Relaxed structures from a DFT study of an ordered alloy with Se on 1 of 16 Si sites in Si (Fd-3m); neutral Si15Se cell of symmetry F-43m, in shear on (111) along [11-2]

They can include metastable forms, forms that only their symmetry keeps from distorting, and reference structures, such as a clean host or a free molecule. Many lattices were held, and may come from another functional.

The crystal with its guest (Si15Se), relaxed in RPBE with its shear strain held at 10.5% and its other strains free:
{"group": "Cm", "cell": {"a": 13.2, "b": 7.857, "c": 8.205, "beta": 127.82}, "sites": [["Se", "2a", 0.4923, 0.5, 0.9909], ["Si", "2a", 0.0063, 0, 0.5051], ["Si", "2a", 0.3673, 0.5, 0.5895], ["Si", "2a", 0.3708, 0.5, 0.1445], ["Si", "2a", 0.3772, 0, 0.6253], ["Si", "2a", 0.3772, 0, 0.131], ["Si", "2a", 0.4932, 0, 0.9935], ["Si", "2a", 0.4991, 0, 0.4992], ["Si", "4b", 0.1298, 0.2533, 0.6309], ["Si", "4b", 0.1321, 0.2659, 0.1332], ["Si", "4b", 0.2477, 0.2481, 0.4965], ["Si", "4b", 0.2486, 0.2488, 0.9998]]}

The crystal with its guest (Si15Se), relaxed in RPBE with its shear strain held at 14% and its other strains free:
{"group": "Cm", "cell": {"a": 13.115, "b": 7.865, "c": 8.336, "beta": 128.84}, "sites": [["Se", "2a", 0.4902, 0.5, 0.9892], ["Si", "2a", 0.0072, 0, 0.506], ["Si", "2a", 0.3693, 0.5, 0.5917], ["Si", "2a", 0.3718, 0.5, 0.1466], ["Si", "2a", 0.378, 0, 0.6255], ["Si", "2a", 0.3782, 0, 0.1322], ["Si", "2a", 0.4911, 0, 0.9912], ["Si", "2a", 0.4985, 0, 0.4986], ["Si", "4b", 0.1314, 0.2538, 0.6323], ["Si", "4b", 0.1318, 0.2651, 0.1327], ["Si", "4b", 0.2469, 0.2481, 0.4954], ["Si", "4b", 0.2477, 0.2486, 0.9991]]}

The crystal with its guest (Si15Se), relaxed in RPBE with its shear strain held at 17.5% and its other strains free:
{"group": "Cm", "cell": {"a": 13.042, "b": 7.871, "c": 8.467, "beta": 129.9}, "sites": [["Se", "2a", 0.4875, 0.5, 0.9867], ["Si", "2a", 0.0076, 0, 0.5066], ["Si", "2a", 0.3708, 0.5, 0.5931], ["Si", "2a", 0.3726, 0.5, 0.1483], ["Si", "2a", 0.3792, 0, 0.6264], ["Si", "2a", 0.3796, 0, 0.1337], ["Si", "2a", 0.4895, 0, 0.9895], ["Si", "2a", 0.4979, 0, 0.4981], ["Si", "4b", 0.1319, 0.2636, 0.1326], ["Si", "4b", 0.1329, 0.2542, 0.6336], ["Si", "4b", 0.2461, 0.2479, 0.4944], ["Si", "4b", 0.2467, 0.2481, 0.9983]]}

The crystal with its guest (Si15Se), relaxed in RPBE with its shear strain held at 21% and its other strains free:
{"group": "Cm", "cell": {"a": 12.974, "b": 7.877, "c": 8.596, "beta": 131.0}, "sites": [["Se", "2a", 0.0159, 0, 0.0163], ["Si", "2a", 0.0026, 0.5, 0.5025], ["Si", "2a", 0.0119, 0.5, 0.0119], ["Si", "2a", 0.119, 0.5, 0.8649], ["Si", "2a", 0.1193, 0.5, 0.3725], ["Si", "2a", 0.1265, 0, 0.8504], ["Si", "2a", 0.1276, 0, 0.4049], ["Si", "2a", 0.4924, 0.5, 0.4932], ["Si", "4b", 0.2543, 0.2524, 0.0028], ["Si", "4b", 0.2548, 0.2525, 0.5064], ["Si", "4b", 0.3657, 0.2458, 0.3652], ["Si", "4b", 0.3678, 0.2379, 0.8673]]}

The crystal with its guest (Si15Se), relaxed in RPBE with its shear strain held at 24.5% and its other strains free:
{"group": "Cm", "cell": {"a": 12.905, "b": 7.885, "c": 8.72, "beta": 132.09}, "sites": [["Se", "2a", 0.4806, 0.5, 0.9803], ["Si", "2a", 0.0076, 0, 0.5068], ["Si", "2a", 0.3738, 0.5, 0.5966], ["Si", "2a", 0.3747, 0.5, 0.1506], ["Si", "2a", 0.3823, 0, 0.629], ["Si", "2a", 0.3825, 0, 0.1365], ["Si", "2a", 0.4867, 0, 0.9868], ["Si", "2a", 0.497, 0, 0.497], ["Si", "4b", 0.1325, 0.2606, 0.133], ["Si", "4b", 0.136, 0.2542, 0.6363], ["Si", "4b", 0.2443, 0.2471, 0.4927], ["Si", "4b", 0.2447, 0.2471, 0.9962]]}

The crystal with its guest (Si15Se), relaxed in RPBE with its shear strain held at 28% and its other strains free:
{"group": "Cm", "cell": {"a": 12.841, "b": 7.9, "c": 8.84, "beta": 133.23}, "sites": [["Se", "2a", 0.4783, 0.5, 0.9783], ["Si", "2a", 0.0072, 0, 0.5066], ["Si", "2a", 0.3749, 0.5, 0.5982], ["Si", "2a", 0.3756, 0.5, 0.1512], ["Si", "2a", 0.3837, 0, 0.6302], ["Si", "2a", 0.3837, 0, 0.1377], ["Si", "2a", 0.4852, 0, 0.9852], ["Si", "2a", 0.4964, 0, 0.4964], ["Si", "4b", 0.1333, 0.2598, 0.1336], ["Si", "4b", 0.1375, 0.2541, 0.6378], ["Si", "4b", 0.2433, 0.2468, 0.4918], ["Si", "4b", 0.2435, 0.2469, 0.9949]]}

The crystal with its guest (Si15Se), relaxed in RPBE with its shear strain held at 31.5% and its other strains free:
{"group": "Cm", "cell": {"a": 12.785, "b": 7.916, "c": 8.959, "beta": 134.39}, "sites": [["Se", "2a", 0.4768, 0.5, 0.977], ["Si", "2a", 0.0058, 0, 0.5055], ["Si", "2a", 0.3758, 0.5, 0.6004], ["Si", "2a", 0.3759, 0.5, 0.1509], ["Si", "2a", 0.3853, 0, 0.1388], ["Si", "2a", 0.3853, 0, 0.6319], ["Si", "2a", 0.4839, 0, 0.9839], ["Si", "2a", 0.4956, 0, 0.4956], ["Si", "4b", 0.1348, 0.2591, 0.1349], ["Si", "4b", 0.1388, 0.2535, 0.6389], ["Si", "4b", 0.242, 0.2465, 0.9932], ["Si", "4b", 0.242, 0.2465, 0.4909]]}

The crystal with its guest (Si15Se), relaxed in RPBE with its shear strain held at 38.5% and its other strains free:
{"group": "Cm", "cell": {"a": 12.609, "b": 7.934, "c": 8.69, "beta": 133.2}, "sites": [["Se", "2a", 0.0005, 0, 0.977], ["Si", "2a", 0.0002, 0.5, 0.982], ["Si", "2a", 0.2282, 0.5, 0.6058], ["Si", "2a", 0.2482, 0, 0.638], ["Si", "2a", 0.2526, 0.5, 0.1424], ["Si", "2a", 0.2697, 0, 0.1478], ["Si", "2a", 0.4986, 0, 0.4966], ["Si", "2a", 0.4999, 0.5, 0.492], ["Si", "4b", 0.0005, 0.2486, 0.6403], ["Si", "4b", 0.0005, 0.2593, 0.1411], ["Si", "4b", 0.25, 0.246, 0.4889], ["Si", "4b", 0.25, 0.2541, 0.9889]]}

The crystal with its guest (Si15Se), relaxed in RPBE with its shear strain held at 42% and its other strains free:
{"group": "Cm", "cell": {"a": 12.476, "b": 7.844, "c": 8.451, "beta": 131.84}, "sites": [["Se", "2a", 0.0482, 0, 0.0059], ["Si", "2a", 0.005, 0.5, 0], ["Si", "2a", 0.2167, 0.5, 0.6523], ["Si", "2a", 0.2495, 0, 0.6658], ["Si", "2a", 0.2528, 0.5, 0.1487], ["Si", "2a", 0.2737, 0, 0.0757], ["Si", "2a", 0.4661, 0, 0.4473], ["Si", "2a", 0.494, 0.5, 0.4951], ["Si", "4b", 0.0173, 0.2424, 0.1599], ["Si", "4b", 0.2475, 0.2544, 0.518], ["Si", "4b", 0.2512, 0.2891, 0.9516], ["Si", "4b", 0.481, 0.242, 0.6251]]}

The crystal with its guest (Si15Se), relaxed in RPBE with its shear strain held at 35% and its other strains free:
{"group": "Cm", "cell": {"a": 12.707, "b": 7.928, "c": 8.912, "beta": 134.43}, "sites": [["Se", "2a", 0.5, 0.5, 0.0234], ["Si", "2a", 0.0001, 0, 0.5059], ["Si", "2a", 0.0003, 0.5, 0.4983], ["Si", "2a", 0.2273, 0.5, 0.8506], ["Si", "2a", 0.2472, 0, 0.8598], ["Si", "2a", 0.2527, 0.5, 0.365], ["Si", "2a", 0.2731, 0, 0.3966], ["Si", "2a", 0.4999, 0, 0.0168], ["Si", "4b", 0.2493, 0.2461, 0.0089], ["Si", "4b", 0.2506, 0.254, 0.51], ["Si", "4b", 0.4999, 0.241, 0.8623], ["Si", "4b", 0.4999, 0.2523, 0.3607]]}
